Relaxed structures: R-3c Ti2O3(0001) on Im-3m W(111)

3 cells of Ti2O3(0001) on 4 of W(111), with [1-100] along [10-1]; the film is strained by +1.3% and +1.3% in the plane and −1.5% along its normal. The learned potential PET-MAD placed the film on the substrate, for up to three pairs of terminations. DFT then relaxed up to 6 Å on each side of the interface, with the rest of the substrate held and the rest of the film rigid, and the same atoms of each slab alone.

The interface (54 O, 36 Ti and 52 W atoms), relaxed in r2SCAN+rVV10:
142
Lattice="8.9346 0 0 -4.4673 7.7376 0 0 0 38.4" pbc="T T F"
W -2.229 3.865 6.986
W 2.238 3.865 6.986
W -4.463 7.734 6.986
W 0.005 7.734 6.986
W 2.24 1.286 7.716
W 6.708 1.286 7.716
W 0.007 5.154 7.716
W 4.474 5.154 7.716
W 0.004 2.573 8.503
W 4.471 2.573 8.503
W -2.229 6.442 8.503
W 2.238 6.442 8.503
W -2.23 3.867 9.473
W 2.238 3.867 9.473
W -4.463 7.735 9.473
W 0.004 7.735 9.473
W 2.237 1.288 10.389
W 6.704 1.288 10.389
W 0.003 5.157 10.389
W 4.47 5.157 10.389
W 0.002 2.579 11.299
W 4.469 2.579 11.299
W -2.232 6.447 11.299
W 2.235 6.447 11.299
W 0 0 12.222
W 4.467 0 12.222
W -2.234 3.869 12.222
W 2.234 3.869 12.222
W 0 5.153 13.145
W 2.229 1.287 13.151
W 6.706 1.283 13.151
W 4.469 5.164 13.156
W 4.469 2.582 14.03
W -2.235 6.448 14.038
W 0.009 2.562 14.063
W 2.251 6.442 14.052
W -2.218 3.865 14.932
W -0.007 7.719 14.911
W 0.009 0.007 14.989
W 2.229 3.867 14.952
W 0.022 5.128 15.839
W 2.235 1.286 15.896
W 6.696 1.261 15.877
W 4.457 5.183 15.895
W 4.472 2.563 16.631
W 2.23 6.438 16.74
W 0.01 2.575 16.819
W -2.252 6.42 16.756
W 6.647 3.86 17.584
W -0.016 7.644 17.58
W -0.038 0.107 17.717
W 2.423 3.869 17.687
Ti 0.066 5.006 18.552
Ti 6.35 1.376 18.717
Ti 2.667 1.375 18.75
Ti -2.771 6.202 19.332
O 3.165 3.162 19.463
O 1.229 0.339 19.552
O 7.715 0.295 19.581
O 4.658 0.645 19.576
O 6.058 3.195 19.572
O 0.05 2.847 19.892
O 4.538 5.428 19.87
O 1.391 5.686 19.916
O -1.174 5.535 20.091
Ti 3.003 6.304 20.645
Ti -1.333 3.737 20.827
Ti 4.443 3.668 20.844
Ti 0.068 6.902 20.77
Ti 0.124 1.312 20.963
O 3.064 4.697 21.943
O 1.63 7.25 21.931
O 1.588 1.986 22.011
O 4.452 2.099 21.99
O 7.5 2.081 21.965
O 6.065 4.559 21.995
O 4.421 7.201 21.965
O -1.449 7.331 21.981
O -0.029 4.519 22.109
Ti 5.987 1.216 22.938
Ti 1.54 3.787 22.898
Ti -2.929 6.348 22.898
Ti 3.027 1.212 23.13
Ti 3.024 6.362 23.228
Ti -1.445 3.792 23.309
O 1.535 0.243 24.211
O 4.601 0.392 24.212
O 7.405 0.391 24.214
O 6.002 2.822 24.211
O 0.134 2.971 24.212
O 2.938 2.97 24.214
O 1.535 5.401 24.211
O -1.529 5.549 24.214
O 4.601 5.55 24.212
Ti 0.047 1.2 25.184
Ti 4.515 3.779 25.184
Ti 0.047 6.359 25.184
Ti 6.003 1.201 25.503
Ti 1.535 3.78 25.503
Ti -2.932 6.359 25.503
O 1.448 2.013 26.473
O 7.577 2.01 26.471
O 4.515 2.16 26.474
O 3.11 4.589 26.471
O 5.916 4.593 26.473
O 0.048 4.739 26.474
O -1.357 7.168 26.471
O 1.448 7.172 26.473
O 4.515 7.318 26.474
Ti 3.025 1.2 27.458
Ti -1.442 3.779 27.458
Ti 3.025 6.358 27.458
Ti 0.045 1.199 27.753
Ti 4.512 3.778 27.753
Ti 0.045 6.358 27.753
O 1.605 0.337 28.738
O 7.451 0.286 28.74
O 4.483 0.403 28.74
O 2.984 2.865 28.74
O 6.072 2.916 28.738
O 0.015 2.982 28.74
O -1.483 5.445 28.74
O 1.605 5.495 28.738
O 4.483 5.561 28.74
Ti 6.001 1.202 29.812
Ti 1.534 3.781 29.812
Ti -2.933 6.36 29.812
Ti 3.025 1.2 29.967
Ti -1.443 3.779 29.967
Ti 3.025 6.358 29.967
O 4.564 2.021 30.98
O 7.429 2.034 30.979
O 1.537 2.127 30.972
O 0.097 4.601 30.98
O 2.961 4.613 30.979
O 6.004 4.706 30.972
O -1.506 7.192 30.979
O 4.564 7.18 30.98
O 1.537 7.286 30.972
Ti 0.043 1.201 31.427
Ti 4.51 3.78 31.427
Ti 0.043 6.359 31.427

The strained slab of R-3c Ti2O3(0001) alone (54 O and 36 Ti atoms), relaxed in r2SCAN+rVV10:
90
Lattice="8.9346 0 0 -4.4673 7.7376 0 0 0 25.6" pbc="T T F"
Ti 0.204 4.699 6.516
O -1.408 5.607 7.043
O 0.044 2.978 7.257
O 1.578 5.637 7.293
O 1.439 0.428 7.37
O 4.495 0.36 7.42
O 7.52 0.489 7.436
O 3.139 2.985 7.388
O 4.538 5.53 7.398
O 5.957 3.065 7.454
Ti 5.956 1.297 8.067
Ti -2.823 6.407 8.065
Ti 2.926 1.347 8.268
Ti -1.396 3.924 8.331
Ti 3.01 6.429 8.295
Ti 0.095 1.463 8.377
Ti 4.33 3.871 8.355
Ti 0.049 6.327 8.441
O 4.519 2.093 9.498
O 7.439 2.209 9.544
O 6.104 4.817 9.516
O 4.494 7.241 9.502
O -1.534 7.363 9.487
O 1.589 7.378 9.518
O 1.517 2.095 9.595
O 3.057 4.808 9.589
O -0.084 4.763 9.679
Ti 1.535 3.891 10.603
Ti 5.99 1.304 10.677
Ti -2.967 6.498 10.675
Ti 2.994 1.339 10.815
Ti 2.995 6.455 10.835
Ti -1.438 3.878 10.899
O 1.514 0.355 11.875
O 4.581 0.504 11.876
O 7.385 0.503 11.877
O 5.981 2.934 11.875
O 0.113 3.083 11.876
O 2.918 3.083 11.877
O 1.514 5.513 11.875
O -1.55 5.662 11.877
O 4.581 5.663 11.876
Ti 0.027 1.313 12.848
Ti 4.494 3.892 12.848
Ti 0.027 6.471 12.848
Ti 5.982 1.314 13.166
Ti 1.515 3.893 13.166
Ti -2.953 6.472 13.166
O 1.428 2.126 14.137
O 7.557 2.122 14.134
O 4.494 2.272 14.137
O 3.089 4.701 14.134
O 5.895 4.705 14.137
O 0.027 4.852 14.137
O -1.378 7.28 14.134
O 1.428 7.284 14.137
O 4.494 7.431 14.137
Ti 3.004 1.312 15.121
Ti -1.463 3.891 15.121
Ti 3.004 6.47 15.121
Ti 0.024 1.312 15.417
Ti 4.491 3.891 15.417
Ti 0.024 6.47 15.417
O 1.584 0.449 16.402
O 7.431 0.399 16.403
O 4.462 0.515 16.403
O 2.963 2.978 16.403
O 6.052 3.029 16.402
O -0.005 3.094 16.403
O -1.504 5.557 16.403
O 1.584 5.608 16.402
O 4.462 5.673 16.403
Ti 5.981 1.314 17.476
Ti 1.513 3.893 17.476
Ti -2.954 6.473 17.476
Ti 3.004 1.312 17.631
Ti -1.463 3.892 17.631
Ti 3.004 6.471 17.631
O 4.544 2.134 18.643
O 7.408 2.146 18.643
O 1.516 2.24 18.636
O 0.076 4.713 18.643
O 2.941 4.725 18.643
O 5.984 4.819 18.636
O -1.527 7.305 18.643
O 4.544 7.292 18.643
O 1.516 7.398 18.636
Ti 0.022 1.313 19.091
Ti 4.489 3.893 19.091
Ti 0.022 6.472 19.091
